Relaxed crystal structures

BaCu8As4 (I4/m), relaxed in r2SCAN:
{"group": "I4/m", "cell": {"a": 10.443, "c": 3.928}, "sites": [["Ba", "2a", 0, 0, 0], ["Cu", "8h", 0.0159, 0.3746, 0], ["Cu", "8h", 0.2156, 0.6693, 0], ["As", "8h", 0.241, 0.427, 0]]}

BaCu2Zn (R-3m), relaxed in PBEsol:
{"group": "R-3m", "cell": {"a": 4.274, "c": 16.328}, "sites": [["Ba", "3b", 0, 0, 0.5], ["Zn", "3a", 0, 0, 0], ["Cu", "6c", 0, 0, 0.3133]]}

BaCu2In (R-3m), relaxed in PBEsol:
{"group": "R-3m", "cell": {"a": 4.483, "c": 16.703}, "sites": [["Ba", "3b", 0, 0, 0.5], ["In", "3a", 0, 0, 0], ["Cu", "6c", 0, 0, 0.3132]]}

BaCu2Si (R-3m), relaxed in PBEsol:
{"group": "R-3m", "cell": {"a": 4.128, "c": 16.746}, "sites": [["Ba", "3b", 0, 0, 0.5], ["Si", "3a", 0, 0, 0], ["Cu", "6c", 0, 0, 0.3127]]}

BaSr2Cu6Al3 (P-3m1), relaxed in PBEsol:
{"group": "P-3m1", "cell": {"a": 4.248, "c": 16.26}, "sites": [["Ba", "1b", 0, 0, 0.5], ["Sr", "2d", "1/3", "2/3", 0.1634], ["Al", "1a", 0, 0, 0], ["Al", "2d", "1/3", "2/3", 0.6739], ["Cu", "2c", 0, 0, 0.3058], ["Cu", "2d", "1/3", "2/3", 0.3468], ["Cu", "2d", "1/3", "2/3", 0.9793]]}

BaSr2Cu6Al3 (P-3m1), relaxed in r2SCAN:
{"group": "P-3m1", "cell": {"a": 4.272, "c": 16.508}, "sites": [["Ba", "1b", 0, 0, 0.5], ["Sr", "2d", "1/3", "2/3", 0.1631], ["Al", "1a", 0, 0, 0], ["Al", "2d", "1/3", "2/3", 0.6745], ["Cu", "2c", 0, 0, 0.306], ["Cu", "2d", "1/3", "2/3", 0.3454], ["Cu", "2d", "1/3", "2/3", 0.9801]]}
